Relaxed point defects in BaTm2O4 (Cmcm)

Each is one defect in a periodic cell, named by the atoms that it adds and removes. Nearby atoms may have rearranged, and its site needn't be the most stable one. Unless it was free, the lattice is the bulk crystal's, which may come from another functional.

One O vacancy (Ba10O39Tm20, charge +2), relaxed in r2SCAN:
69
Lattice="-8.4236 -5.5484 0 8.4236 -5.5484 0 0 0 11.3069" pbc="T T T"
O -1.656 -5.559 0
O 1.657 -5.56 0.002
O -5.058 -5.54 0.016
O 5.059 -5.54 0.016
Tm 0.002 -7.114 0.508
Tm -3.364 -7.036 0.805
Tm 3.367 -7.036 0.804
Tm -1.678 -1.485 0.776
Tm 1.682 -1.484 0.776
O -1.624 -8.389 1.137
O 1.626 -8.389 1.136
O 0.001 -2.895 1.141
O -3.369 -2.884 1.163
O 3.371 -2.884 1.163
Ba 0.002 -9.876 2.824
O -6.725 -6.332 2.825
O -3.254 -6.257 2.825
O 3.257 -6.257 2.825
O 6.729 -6.332 2.825
Ba -5.071 -4.318 2.824
Ba 5.075 -4.319 2.825
Ba -1.712 -4.173 2.825
Ba 1.715 -4.174 2.824
O -1.624 -8.389 4.513
O 1.626 -8.389 4.514
O -3.368 -2.884 4.487
O 0.001 -2.896 4.51
O 3.371 -2.885 4.487
Tm -3.364 -7.037 4.846
Tm 3.366 -7.036 4.846
Tm -1.679 -1.483 4.874
Tm 1.682 -1.484 4.873
Tm 0.002 -7.115 5.146
O -1.654 -5.558 5.645
O 1.658 -5.559 5.645
O -5.058 -5.539 5.634
O 5.061 -5.538 5.634
O 0.002 -11.093 5.655
Tm -3.366 -4.046 6.444
Tm 3.368 -4.047 6.444
Tm -1.719 -9.64 6.459
Tm 1.721 -9.641 6.458
Tm 0.001 -4.034 6.462
O -3.362 -8.215 6.76
O 3.365 -8.215 6.76
O -1.689 -2.658 6.783
O 1.693 -2.658 6.783
O 0.001 -8.223 6.861
Ba -5.048 -6.822 8.478
Ba -1.721 -6.78 8.476
Ba 1.723 -6.781 8.476
Ba 5.051 -6.823 8.479
O -6.727 -4.804 8.479
O -3.383 -4.777 8.479
O 0.001 -4.821 8.48
O 3.384 -4.778 8.479
O 6.728 -4.805 8.479
Ba 0.001 -1.252 8.48
O 0.001 -8.223 10.099
O -3.361 -8.216 10.197
O 3.364 -8.216 10.197
O -1.69 -2.659 10.174
O 1.693 -2.659 10.174
Tm -1.719 -9.641 10.5
Tm 1.722 -9.641 10.499
Tm -3.366 -4.046 10.514
Tm 0.002 -4.033 10.497
Tm 3.369 -4.045 10.513
O 0 -11.094 11.303

One O vacancy (Ba10O39Tm20, charge +1, atomic moments summing to 0.5 μB), loosely relaxed in r2SCAN:
69
Lattice="-8.4236 -5.5484 0 8.4236 -5.5484 0 0 0 11.3069" pbc="T T T"
O -5.061 -5.541 0.004
O 5.062 -5.541 0.004
Tm 0.002 -7.078 0.646
Tm -3.369 -7.037 0.8
Tm 3.372 -7.037 0.8
Tm -1.679 -1.487 0.783
Tm 1.682 -1.487 0.783
O -1.655 -8.408 1.131
O 1.657 -8.408 1.131
O 0.001 -2.886 1.139
O -3.365 -2.885 1.15
O 3.368 -2.885 1.151
Ba 0.002 -9.857 2.827
O -6.731 -6.313 2.825
O -3.318 -6.275 2.826
O 3.321 -6.276 2.826
O 6.735 -6.313 2.825
Ba -5.06 -4.308 2.825
Ba -1.677 -4.254 2.821
Ba 1.68 -4.253 2.821
Ba 5.063 -4.31 2.825
O -1.656 -8.408 4.519
O 1.658 -8.408 4.519
O -3.364 -2.886 4.501
O 0.001 -2.889 4.513
O 3.366 -2.886 4.501
Tm -3.37 -7.038 4.853
Tm 3.372 -7.038 4.853
Tm -1.679 -1.486 4.867
Tm 1.682 -1.486 4.867
Tm 0.001 -7.08 5.012
O -5.06 -5.541 5.646
O 5.063 -5.54 5.646
O 0.001 -11.091 5.656
O -1.671 -5.563 5.665
O 1.675 -5.563 5.664
Tm -3.364 -4.052 6.444
Tm 3.367 -4.052 6.444
Tm -1.704 -9.619 6.452
Tm 1.707 -9.62 6.451
Tm 0.001 -4.045 6.452
O -3.369 -8.213 6.775
O 0.001 -8.202 6.807
O 3.372 -8.213 6.775
O -1.685 -2.661 6.787
O 1.688 -2.661 6.786
Ba -5.053 -6.809 8.477
Ba -1.705 -6.785 8.47
Ba 1.706 -6.785 8.469
Ba 5.055 -6.809 8.477
O -6.736 -4.794 8.479
O -3.378 -4.783 8.48
O 0.001 -4.802 8.481
O 3.38 -4.783 8.48
O 6.737 -4.795 8.479
Ba 0.001 -1.249 8.481
O -3.366 -8.211 10.182
O 0.001 -8.198 10.153
O 3.369 -8.211 10.182
O -1.687 -2.661 10.17
O 1.69 -2.661 10.17
Tm -1.704 -9.621 10.506
Tm 1.707 -9.621 10.506
Tm -3.366 -4.049 10.515
Tm 0.001 -4.04 10.508
Tm 3.369 -4.049 10.514
O 0.001 -11.091 11.304
O -1.673 -5.564 11.286
O 1.675 -5.564 11.287

One Ba vacancy (Ba9O40Tm20, charge -2), relaxed in r2SCAN:
69
Lattice="-8.4236 -5.5484 0 8.4236 -5.5484 0 0 0 11.3069" pbc="T T T"
Tm -3.393 -7.021 0.803
Tm 3.397 -7.021 0.804
Tm -1.65 -1.487 0.779
Tm 1.654 -1.488 0.78
Tm 0.001 -7.13 0.892
O -1.733 -8.382 1.097
O 1.736 -8.383 1.096
O -3.379 -2.88 1.107
O 0.001 -2.903 1.105
O 3.38 -2.879 1.106
O -6.693 -6.488 2.822
O 6.696 -6.489 2.822
O -3.41 -6.242 2.823
O 0.002 -6.197 2.823
O 3.413 -6.242 2.823
Ba -5.378 -4.326 2.823
Ba 5.382 -4.326 2.819
Ba -1.758 -4.24 2.821
Ba 1.761 -4.238 2.818
O -1.734 -8.385 4.549
O 1.735 -8.383 4.548
O -3.377 -2.881 4.538
O 0.002 -2.905 4.54
O 3.379 -2.882 4.538
Tm -0.001 -7.131 4.752
Tm -3.395 -7.023 4.84
Tm 3.396 -7.023 4.841
Tm -1.65 -1.487 4.866
Tm 1.654 -1.487 4.864
O -5.095 -5.541 5.666
O -1.704 -5.539 5.66
O 1.709 -5.537 5.659
O 5.098 -5.539 5.663
O 0.001 -0.047 5.786
Tm -1.676 -9.595 6.43
Tm 1.677 -9.593 6.429
Tm 0.001 -4.097 6.427
Tm 3.373 -4.051 6.437
Tm -3.372 -4.049 6.436
O -3.383 -8.194 6.807
O 0.001 -8.204 6.772
O 3.385 -8.195 6.808
O -1.684 -2.687 6.803
O 1.686 -2.687 6.803
Ba -5.065 -6.793 8.478
Ba -1.686 -6.815 8.478
Ba 1.688 -6.814 8.476
Ba 5.068 -6.793 8.475
O -6.725 -4.76 8.476
O -3.374 -4.811 8.476
O 0.001 -4.818 8.476
O 3.376 -4.811 8.476
O 6.727 -4.76 8.477
Ba -0.001 -1.237 8.478
O -3.383 -8.196 10.145
O 3.385 -8.196 10.145
O -1.684 -2.688 10.149
O 1.687 -2.687 10.149
O 0.002 -8.204 10.179
Tm -1.676 -9.593 10.523
Tm 1.677 -9.594 10.523
Tm -3.371 -4.052 10.517
Tm 0.001 -4.096 10.525
Tm 3.372 -4.051 10.517
O 0 -0.047 11.169
O -5.096 -5.539 11.286
O -1.704 -5.537 11.291
O 1.707 -5.538 11.29
O 5.098 -5.54 11.286

One Ba vacancy (Ba9O40Tm20, charge -1, atomic moments summing to 0.8 μB), loosely relaxed in r2SCAN:
69
Lattice="-8.4236 -5.5484 0 8.4236 -5.5484 0 0 0 11.3069" pbc="T T T"
Tm -1.651 -1.505 0.696
Tm 1.654 -1.507 0.697
Tm -3.391 -7.01 0.791
Tm 3.393 -7.009 0.792
Tm 0.001 -7.132 0.895
O -1.74 -8.378 1.1
O 1.742 -8.378 1.099
O -3.365 -2.865 1.108
O 0.001 -2.898 1.085
O 3.367 -2.866 1.108
O -6.727 -6.546 2.822
O 6.736 -6.547 2.822
O -3.461 -6.237 2.823
O 0.001 -6.19 2.823
O 3.462 -6.239 2.824
Ba -5.363 -4.286 2.821
Ba 5.367 -4.288 2.818
Ba -1.756 -4.24 2.82
Ba 1.758 -4.241 2.818
O -1.741 -8.381 4.546
O 1.741 -8.38 4.546
O -3.366 -2.868 4.537
O 3.368 -2.869 4.537
O 0.002 -2.9 4.559
Tm 0 -7.132 4.749
Tm -3.392 -7.012 4.854
Tm 3.393 -7.012 4.854
Tm -1.65 -1.507 4.949
Tm 1.654 -1.506 4.947
O -5.103 -5.539 5.668
O -1.713 -5.537 5.66
O 1.716 -5.536 5.659
O 5.106 -5.539 5.665
O 0.001 -0.054 5.787
Tm -1.68 -9.583 6.437
Tm 1.681 -9.583 6.436
Tm -3.374 -4.053 6.443
Tm 0.001 -4.119 6.435
Tm 3.376 -4.054 6.444
O -3.389 -8.191 6.803
O 0.001 -8.2 6.767
O 3.39 -8.192 6.803
O -1.682 -2.695 6.818
O 1.684 -2.694 6.817
Ba -5.061 -6.789 8.477
Ba -1.691 -6.817 8.479
Ba 1.692 -6.817 8.478
Ba 5.062 -6.79 8.475
O -6.726 -4.756 8.476
O -3.375 -4.804 8.476
O 0.001 -4.834 8.476
O 3.377 -4.806 8.476
O 6.727 -4.756 8.476
Ba 0.002 -1.236 8.476
O -3.39 -8.191 10.15
O -1.681 -2.696 10.134
O 1.683 -2.695 10.134
O 0.001 -8.201 10.185
O 3.393 -8.192 10.15
Tm -1.679 -9.582 10.517
Tm 1.682 -9.582 10.517
Tm -3.374 -4.055 10.51
Tm 0.002 -4.121 10.518
Tm 3.376 -4.054 10.509
O 0.001 -0.054 11.162
O -5.104 -5.539 11.284
O -1.714 -5.536 11.293
O 1.717 -5.537 11.292
O 5.107 -5.539 11.284

One interstitial O atom (Ba10O41Tm20, charge -2), loosely relaxed in r2SCAN:
71
Lattice="-8.4236 -5.5484 0 8.4236 -5.5484 0 0 0 11.3069" pbc="T T T"
Tm -0.033 -7.056 0.738
Tm -1.655 -1.508 0.738
Tm 3.367 -7.07 0.849
Tm -3.353 -6.977 0.818
Tm 1.666 -1.43 0.819
O 3.361 -5.049 1.025
O -1.736 -8.463 1.137
O 1.63 -8.455 1.144
O -3.319 -2.906 1.144
O 0.048 -2.915 1.137
O 3.369 -2.576 1.16
Ba -0.037 -9.807 2.819
O -0.008 -6.32 2.822
O 6.746 -6.319 2.822
Ba 1.731 -4.385 2.776
Ba 5.005 -4.387 2.77
Ba -1.65 -4.257 2.818
O -6.763 -6.209 2.86
O -3.347 -6.208 2.859
Ba -5.056 -4.19 2.872
O 3.371 -6.696 2.992
O -1.686 -8.401 4.511
O -0.001 -2.853 4.511
O 3.369 -2.879 4.507
O 1.65 -8.46 4.593
O -3.338 -2.913 4.593
Tm -3.374 -7.032 4.836
Tm 1.687 -1.483 4.836
Tm 0.004 -7.041 4.864
Tm -1.69 -1.493 4.863
Tm 3.369 -7.066 4.999
O -5.055 -5.557 5.675
O -1.669 -5.547 5.661
O 1.692 -5.539 5.672
O 5.045 -5.54 5.673
O 8.407 -5.547 5.66
Tm -1.685 -9.594 6.42
Tm -0.002 -4.045 6.42
Tm 1.668 -9.618 6.488
Tm -3.355 -4.07 6.489
Tm 3.369 -4.033 6.469
O -3.37 -8.198 6.784
O -0.01 -8.203 6.805
O -1.676 -2.654 6.805
O 1.684 -2.65 6.784
O 3.369 -8.278 6.872
O -0.042 -4.763 8.416
O 6.776 -4.765 8.417
Ba -5.055 -6.819 8.515
Ba -1.677 -6.814 8.491
Ba 1.672 -6.754 8.54
Ba 5.061 -6.754 8.541
O -6.744 -4.842 8.495
O -3.367 -4.842 8.496
O 3.367 -4.76 8.494
Ba -0.011 -1.266 8.49
O 0.007 -8.237 10.139
O -1.695 -2.686 10.139
O -3.351 -8.181 10.181
O 3.368 -8.194 10.171
O 1.664 -2.633 10.181
Tm -1.676 -9.621 10.48
Tm 1.692 -9.598 10.519
Tm -0.012 -4.073 10.481
Tm -3.381 -4.049 10.519
Tm 3.368 -3.979 10.603
O 1.277 -5.703 11.007
O 5.454 -5.699 11.015
O -8.363 -5.525 11.3
O -5.055 -5.469 11.282
O -1.748 -5.524 11.3

One interstitial Ba atom (Ba11O40Tm20, charge +2), loosely relaxed in r2SCAN:
71
Lattice="-8.4236 -5.5484 0 8.4236 -5.5484 0 0 0 11.3069" pbc="T T T"
O 5.437 -5.784 0.009
O -8.36 -5.584 0.05
O -5.055 -5.539 0.01
O -1.746 -5.583 0.05
Tm -0.108 -7.107 0.876
Tm -3.391 -7.026 0.852
Tm -1.572 -1.558 0.876
Tm 1.709 -1.479 0.852
Tm 3.372 -7.33 0.955
O 0.154 -2.969 1.149
O -1.835 -8.516 1.151
O 1.662 -8.537 1.272
O -3.343 -2.99 1.27
O 3.372 -2.676 1.469
O 3.37 -6.231 2.8
Ba -0.024 -9.858 2.886
O -0.056 -6.355 2.889
O 6.801 -6.356 2.889
O -6.793 -6.306 2.924
O -3.312 -6.305 2.925
Ba -5.053 -4.461 2.927
Ba -1.655 -4.31 2.887
Ba 1.605 -4.312 2.929
Ba 5.138 -4.315 2.926
O 1.65 -8.441 4.51
O -3.335 -2.892 4.51
O 3.371 -2.87 4.506
O -1.766 -8.44 4.635
O 0.083 -2.893 4.634
Tm 3.369 -7.151 4.794
Tm -3.384 -7.037 4.935
Tm -0.058 -7.036 4.896
Tm -1.625 -1.49 4.896
Tm 1.701 -1.49 4.935
O 1.646 -5.569 5.542
O 5.095 -5.568 5.542
O -8.419 -5.547 5.721
O -5.055 -5.539 5.727
O -1.688 -5.547 5.719
Tm 3.37 -4.299 6.072
Tm 1.597 -9.536 6.396
Tm -3.282 -3.991 6.396
Tm -1.727 -9.635 6.53
Tm 0.044 -4.087 6.528
O 3.37 -8.252 6.748
O -0.073 -8.204 6.818
O -1.611 -2.658 6.817
O -3.569 -8.306 6.974
O 1.886 -2.756 6.975
O 3.37 -5.119 8.177
O 1.502 -10.086 8.518
Ba -5.05 -5.957 8.489
O 0.077 -4.856 8.508
O 6.661 -4.857 8.51
O -3.188 -4.538 8.517
Ba 1.646 -6.97 8.571
Ba 5.092 -6.973 8.569
Ba -1.696 -6.793 8.553
Ba 0.005 -1.249 8.552
Tm 3.374 -3.204 8.665
O -3.463 -8.209 10.092
O 1.783 -2.656 10.089
O -0.07 -8.273 10.268
O 3.37 -8.266 10.289
O -1.616 -2.724 10.268
Tm -1.714 -9.681 10.54
Tm 0.03 -4.131 10.537
Tm 1.593 -9.597 10.664
Tm -3.278 -4.052 10.661
O 1.298 -5.787 11.304
Ba 3.366 -4.514 11.257

One interstitial Tm atom (Ba10O40Tm21, charge +3), loosely relaxed in r2SCAN:
71
Lattice="-8.4236 -5.5484 0 8.4236 -5.5484 0 0 0 11.3069" pbc="T T T"
Tm -3.187 -6.981 0.517
Tm 1.502 -1.434 0.519
Tm 3.369 -6.99 0.717
Tm 0.044 -7.051 0.754
Tm -1.729 -1.502 0.756
O -1.684 -8.414 1.089
O 1.696 -8.415 1.105
O -3.38 -2.866 1.105
O -0.002 -2.865 1.089
O 3.369 -2.852 1.091
Ba 0.008 -9.796 2.806
Tm -5.053 -7.319 2.81
O -6.772 -6.28 2.811
O -3.335 -6.278 2.811
O -0.041 -6.33 2.807
O 3.37 -6.349 2.809
O 6.78 -6.328 2.808
Ba 1.589 -4.463 2.806
Ba 5.15 -4.462 2.805
Ba -1.69 -4.246 2.809
Ba -5.053 -4.015 2.809
O -1.683 -8.414 4.525
O 1.695 -8.415 4.511
O -3.381 -2.866 4.51
O -0.003 -2.865 4.525
O 3.369 -2.858 4.523
Tm 0.045 -7.05 4.86
Tm 3.369 -6.991 4.9
Tm -1.73 -1.502 4.86
Tm -3.187 -6.981 5.096
Tm 1.503 -1.433 5.095
O -5.054 -5.564 5.636
O 1.695 -5.525 5.617
O 5.043 -5.525 5.616
O -1.658 -5.547 5.692
O 8.397 -5.546 5.691
Tm -0.025 -4.067 6.449
Tm -1.661 -9.617 6.45
Tm 1.703 -9.555 6.466
Tm 3.369 -4.061 6.467
Tm -3.389 -4.004 6.465
O -3.365 -8.208 6.804
O 0.007 -8.206 6.774
O 3.368 -8.179 6.791
O -1.693 -2.656 6.775
O 1.679 -2.66 6.804
Ba -5.056 -6.771 8.458
Ba -1.651 -6.794 8.465
Ba 1.678 -6.779 8.463
Ba 5.055 -6.777 8.461
O -6.742 -4.8 8.461
O -3.369 -4.799 8.461
O 0.006 -4.789 8.46
O 3.367 -4.79 8.461
O 6.73 -4.79 8.46
Ba -0.037 -1.245 8.463
O -3.366 -8.21 10.119
O 0.007 -8.208 10.148
O 3.369 -8.181 10.134
O -1.693 -2.658 10.148
O 1.68 -2.662 10.119
Tm -1.66 -9.618 10.471
Tm 1.703 -9.556 10.458
Tm -0.026 -4.069 10.471
Tm 3.369 -4.064 10.456
Tm -3.388 -4.008 10.458
O -1.657 -5.547 11.233
O 8.397 -5.547 11.231
O -5.054 -5.567 11.281
O 1.694 -5.527 11.303
O 5.043 -5.527 11.303

O in place of one Ba atom (Ba9O41Tm20, charge -2), loosely relaxed in r2SCAN:
70
Lattice="-8.4236 -5.5484 0 8.4236 -5.5484 0 0 0 11.3069" pbc="T T T"
Tm 1.617 -1.452 0.737
Tm -3.414 -6.997 0.804
Tm 3.381 -6.987 0.798
Tm -1.676 -1.45 0.785
Tm -0.017 -7.102 0.897
O -1.751 -8.354 1.093
O 1.723 -8.346 1.093
O -3.404 -2.857 1.105
O -0.006 -2.861 1.116
O 3.386 -2.881 1.084
O -6.194 -6.817 2.825
O 6.585 -6.482 2.823
O -3.377 -6.219 2.824
O -0.012 -6.166 2.824
O 3.385 -6.229 2.824
O -7.425 -5.922 2.824
Ba -5.361 -4.273 2.822
Ba 5.359 -4.291 2.824
Ba -1.77 -4.205 2.823
Ba 1.761 -4.224 2.823
O -3.404 -2.858 4.543
O -0.007 -2.862 4.531
O -1.751 -8.356 4.555
O 1.723 -8.347 4.555
O 3.386 -2.883 4.565
Tm -0.018 -7.103 4.75
Tm -3.415 -6.999 4.843
Tm 3.38 -6.987 4.849
Tm -1.677 -1.45 4.861
Tm 1.616 -1.454 4.911
O -5.128 -5.512 5.659
O -1.719 -5.502 5.668
O 1.687 -5.503 5.667
O 5.08 -5.511 5.677
O -0.034 -0.025 5.832
Tm -1.694 -9.563 6.437
Tm 1.658 -9.559 6.433
Tm -0.022 -4.067 6.425
Tm -3.387 -4.02 6.438
Tm 3.362 -4.025 6.441
O -3.398 -8.158 6.819
O -0.016 -8.17 6.774
O 3.366 -8.165 6.812
O -1.705 -2.659 6.796
O 1.666 -2.633 6.788
Ba -5.087 -6.759 8.48
Ba -1.701 -6.777 8.48
Ba 1.67 -6.777 8.479
Ba 5.049 -6.764 8.478
O -3.394 -4.783 8.477
O -0.01 -4.769 8.477
O 3.354 -4.784 8.478
O -6.741 -4.726 8.477
O 6.701 -4.725 8.477
Ba -0.028 -1.199 8.478
O -3.398 -8.158 10.137
O 3.367 -8.166 10.142
O -0.015 -8.172 10.18
O -1.704 -2.66 10.157
O 1.665 -2.633 10.167
Tm -1.692 -9.562 10.518
Tm 1.659 -9.56 10.523
Tm -0.022 -4.068 10.53
Tm -3.387 -4.02 10.516
Tm 3.362 -4.024 10.515
O -0.034 -0.024 11.123
O -5.127 -5.512 11.296
O -1.719 -5.501 11.288
O 1.688 -5.503 11.288
O 5.079 -5.51 11.278

O in place of one Ba atom (Ba9O41Tm20, charge -4), relaxed in r2SCAN:
70
Lattice="-8.4236 -5.5484 0 8.4236 -5.5484 0 0 0 11.3069" pbc="T T T"
Tm -3.442 -6.965 0.768
Tm 3.452 -6.963 0.768
Tm -1.628 -1.503 0.757
Tm 1.637 -1.505 0.757
O -1.933 -8.4 0.974
O 1.942 -8.399 0.974
O -3.352 -2.853 1.07
O 0.004 -2.943 1.092
O 3.361 -2.854 1.07
Tm 0.004 -7.538 1.241
O 0.005 -8.871 2.823
O -6.717 -6.593 2.824
O 6.725 -6.591 2.824
O -3.437 -6.242 2.824
O 3.446 -6.241 2.824
O 0.004 -6.08 2.825
Ba -5.603 -4.315 2.825
Ba 5.611 -4.312 2.824
Ba -1.809 -4.227 2.822
Ba 1.818 -4.227 2.822
Tm 0.004 -7.54 4.406
O -3.351 -2.854 4.578
O 0.004 -2.945 4.556
O 3.359 -2.855 4.578
O -1.933 -8.4 4.673
O 1.941 -8.399 4.674
Tm -3.443 -6.966 4.88
Tm 3.452 -6.964 4.88
Tm -1.626 -1.502 4.89
Tm 1.636 -1.502 4.891
O -5.143 -5.549 5.712
O -1.832 -5.481 5.698
O 1.84 -5.48 5.697
O 5.152 -5.549 5.712
O 0.004 -0.056 5.788
Tm 0.004 -4.205 6.371
Tm -1.697 -9.588 6.471
Tm 1.706 -9.588 6.471
Tm -3.356 -4.03 6.458
Tm 3.365 -4.031 6.458
O 0.004 -8.238 6.719
O -1.647 -2.706 6.817
O 1.656 -2.707 6.817
O -3.408 -8.163 6.886
O 3.417 -8.163 6.886
Ba -5.08 -6.785 8.477
Ba -1.678 -6.805 8.478
Ba 1.685 -6.805 8.476
Ba 5.087 -6.783 8.477
O -6.735 -4.788 8.478
O -3.38 -4.83 8.478
O 0.004 -4.82 8.478
O 3.387 -4.83 8.478
O 6.744 -4.787 8.477
Ba 0.005 -1.321 8.478
O -3.408 -8.164 10.069
O 3.417 -8.164 10.068
O -1.647 -2.706 10.137
O 1.657 -2.707 10.137
O 0.006 -8.238 10.236
Tm -1.696 -9.588 10.484
Tm 1.706 -9.588 10.484
Tm -3.355 -4.029 10.498
Tm 3.364 -4.031 10.498
Tm 0.004 -4.204 10.585
O -5.143 -5.549 11.243
O 5.152 -5.547 11.244
O 0.004 -0.057 11.169
O -1.831 -5.481 11.256
O 1.838 -5.482 11.257

O in place of one Ba atom (Ba9O41Tm20, charge -1, atomic moments summing to 0.8 μB), loosely relaxed in r2SCAN:
70
Lattice="-8.4236 -5.5484 0 8.4236 -5.5484 0 0 0 11.3069" pbc="T T T"
Tm 1.625 -1.473 0.63
Tm -1.66 -1.472 0.707
Tm -3.412 -6.992 0.799
Tm 3.384 -6.979 0.789
Tm -0.014 -7.11 0.901
O -1.755 -8.353 1.103
O 1.733 -8.349 1.101
O 0.004 -2.857 1.085
O -3.384 -2.841 1.115
O 3.358 -2.845 1.087
O -6.483 -6.803 2.825
O 6.744 -6.507 2.823
O -3.474 -6.199 2.825
O -0.01 -6.165 2.824
O 3.451 -6.22 2.824
O -7.618 -5.894 2.817
Ba 5.366 -4.275 2.824
Ba -5.351 -4.239 2.823
Ba -1.754 -4.212 2.821
Ba 1.759 -4.227 2.823
O -1.754 -8.353 4.545
O 1.734 -8.35 4.547
O -3.383 -2.842 4.532
O 0.003 -2.857 4.563
O 3.357 -2.846 4.56
Tm -0.013 -7.111 4.746
Tm -3.413 -6.994 4.849
Tm 3.385 -6.98 4.858
Tm -1.661 -1.471 4.94
Tm 1.626 -1.473 5.019
O -5.131 -5.512 5.668
O -1.72 -5.504 5.659
O 1.702 -5.505 5.665
O 5.094 -5.51 5.668
O -0.026 -0.039 5.859
Tm -1.689 -9.555 6.441
Tm 1.666 -9.545 6.443
Tm -0.018 -4.1 6.433
Tm -3.387 -4.024 6.441
Tm 3.374 -4.029 6.444
O -3.397 -8.157 6.811
O -0.012 -8.168 6.768
O 3.377 -8.162 6.806
O -1.697 -2.67 6.808
O 1.673 -2.651 6.823
Ba -5.069 -6.751 8.48
Ba -1.695 -6.783 8.48
Ba 1.676 -6.777 8.479
Ba 5.048 -6.765 8.478
O -3.385 -4.775 8.477
O -0.009 -4.791 8.477
O 3.364 -4.781 8.477
O -6.73 -4.726 8.478
O 6.697 -4.719 8.477
Ba -0.028 -1.193 8.479
O -3.397 -8.158 10.146
O 3.378 -8.163 10.149
O -1.698 -2.671 10.145
O 1.672 -2.653 10.133
O -0.012 -8.169 10.186
Tm -1.689 -9.555 10.513
Tm 1.666 -9.546 10.513
Tm -0.02 -4.099 10.522
Tm -3.386 -4.026 10.515
Tm 3.373 -4.03 10.512
O -0.027 -0.039 11.095
O -5.131 -5.512 11.288
O -1.719 -5.505 11.296
O 1.701 -5.505 11.29
O 5.095 -5.511 11.287

O in place of one Ba atom (Ba9O41Tm20, charge -3, atomic moments summing to 0.8 μB), loosely relaxed in r2SCAN:
70
Lattice="-8.4236 -5.5484 0 8.4236 -5.5484 0 0 0 11.3069" pbc="T T T"
Tm -3.421 -6.994 0.777
Tm 3.43 -6.994 0.778
Tm -1.635 -1.497 0.764
Tm 1.645 -1.498 0.763
O -1.867 -8.418 1.059
O 1.875 -8.418 1.059
Tm 0.004 -7.389 1.13
O -3.362 -2.87 1.083
O 0.004 -2.927 1.095
O 3.37 -2.87 1.083
O 0.004 -8.802 2.822
O -6.684 -6.551 2.823
O 6.693 -6.55 2.824
O -3.406 -6.253 2.823
O 3.416 -6.253 2.823
O 0.004 -6.062 2.824
Ba -5.405 -4.351 2.824
Ba 5.413 -4.351 2.823
Ba -1.78 -4.214 2.825
Ba 1.788 -4.214 2.825
Tm 0.004 -7.391 4.515
O -1.867 -8.42 4.589
O 1.875 -8.419 4.589
O -3.362 -2.869 4.564
O 0.004 -2.926 4.551
O 3.371 -2.87 4.565
Tm -3.421 -6.994 4.869
Tm 3.429 -6.994 4.869
Tm -1.636 -1.498 4.883
Tm 1.645 -1.498 4.884
O -5.124 -5.55 5.687
O 5.133 -5.55 5.687
O -1.797 -5.508 5.683
O 1.805 -5.507 5.683
O 0.004 -0.056 5.786
Tm 0.004 -4.178 6.383
Tm -3.354 -4.043 6.449
Tm 3.363 -4.044 6.449
Tm -1.69 -9.597 6.452
Tm 1.699 -9.597 6.452
O 0.004 -8.223 6.709
O -1.659 -2.705 6.812
O 1.668 -2.706 6.812
O -3.386 -8.18 6.85
O 3.395 -8.18 6.851
Ba -5.076 -6.793 8.481
Ba -1.674 -6.813 8.481
Ba 1.682 -6.812 8.48
Ba 5.084 -6.792 8.48
O -6.733 -4.775 8.477
O -3.378 -4.83 8.477
O 0.004 -4.822 8.476
O 3.386 -4.831 8.477
O 6.742 -4.775 8.477
Ba 0.005 -1.305 8.479
O -3.387 -8.183 10.104
O 3.396 -8.182 10.104
O -1.658 -2.707 10.143
O 1.667 -2.708 10.143
O 0.005 -8.225 10.245
Tm -1.69 -9.597 10.503
Tm 1.699 -9.597 10.503
Tm -3.353 -4.045 10.505
Tm 3.363 -4.046 10.505
Tm 0.004 -4.18 10.57
O 0.004 -0.056 11.169
O -5.124 -5.55 11.269
O 5.133 -5.55 11.268
O -1.796 -5.508 11.275
O 1.804 -5.508 11.274

O in place of one Ba atom (Ba9O41Tm20, charge +1, atomic moments summing to 0.9 μB), loosely relaxed in r2SCAN:
70
Lattice="-8.4236 -5.5484 0 8.4236 -5.5484 0 0 0 11.3069" pbc="T T T"
Tm -1.646 -1.509 0.591
Tm 1.654 -1.509 0.59
Tm -3.391 -6.981 0.785
Tm 3.4 -6.98 0.786
Tm 0.005 -7.143 0.906
O -1.753 -8.368 1.107
O 1.761 -8.369 1.108
O 0.003 -2.872 1.06
O -3.326 -2.813 1.13
O 3.333 -2.814 1.129
O -3.496 -6.225 2.822
O 0.004 -6.188 2.824
O 3.503 -6.222 2.822
Ba -5.337 -4.255 2.82
Ba -1.74 -4.255 2.819
Ba 1.745 -4.254 2.819
Ba 5.346 -4.254 2.819
O -1.217 -0.829 2.822
O 1.239 -0.841 2.821
O 0.012 -0.043 2.92
O -1.75 -8.37 4.538
O 1.758 -8.371 4.537
O -3.325 -2.81 4.513
O 3.334 -2.812 4.515
O 0.003 -2.864 4.579
Tm 0.006 -7.139 4.74
Tm -3.391 -6.981 4.858
Tm 3.399 -6.981 4.857
Tm -1.65 -1.505 5.051
Tm 1.657 -1.505 5.052
O -1.713 -5.513 5.648
O 1.72 -5.514 5.646
O -5.107 -5.524 5.668
O 5.115 -5.523 5.666
O 0.004 -0.066 5.873
Tm -1.674 -9.559 6.439
Tm 1.683 -9.557 6.439
Tm 0.003 -4.139 6.436
Tm -3.378 -4.046 6.443
Tm 3.384 -4.049 6.443
O -3.393 -8.174 6.786
O 0.004 -8.181 6.759
O 3.401 -8.173 6.787
O -1.678 -2.675 6.825
O 1.687 -2.676 6.825
Ba -5.042 -6.766 8.482
Ba -1.687 -6.804 8.482
Ba 1.692 -6.804 8.48
Ba 5.051 -6.767 8.48
O -3.365 -4.772 8.474
O 0.004 -4.819 8.472
O 3.373 -4.774 8.474
O -6.702 -4.723 8.476
O 6.711 -4.723 8.476
Ba 0.004 -1.201 8.489
O -1.679 -2.675 10.124
O 1.688 -2.677 10.124
O -3.392 -8.176 10.165
O 0.005 -8.183 10.195
O 3.401 -8.175 10.164
Tm -1.672 -9.56 10.519
Tm 1.682 -9.56 10.518
Tm 0.003 -4.144 10.515
Tm 3.388 -4.051 10.507
Tm -3.379 -4.05 10.507
O 0.004 -0.065 11.108
O -5.108 -5.525 11.285
O -1.714 -5.514 11.3
O 1.72 -5.514 11.3
O 5.115 -5.524 11.285
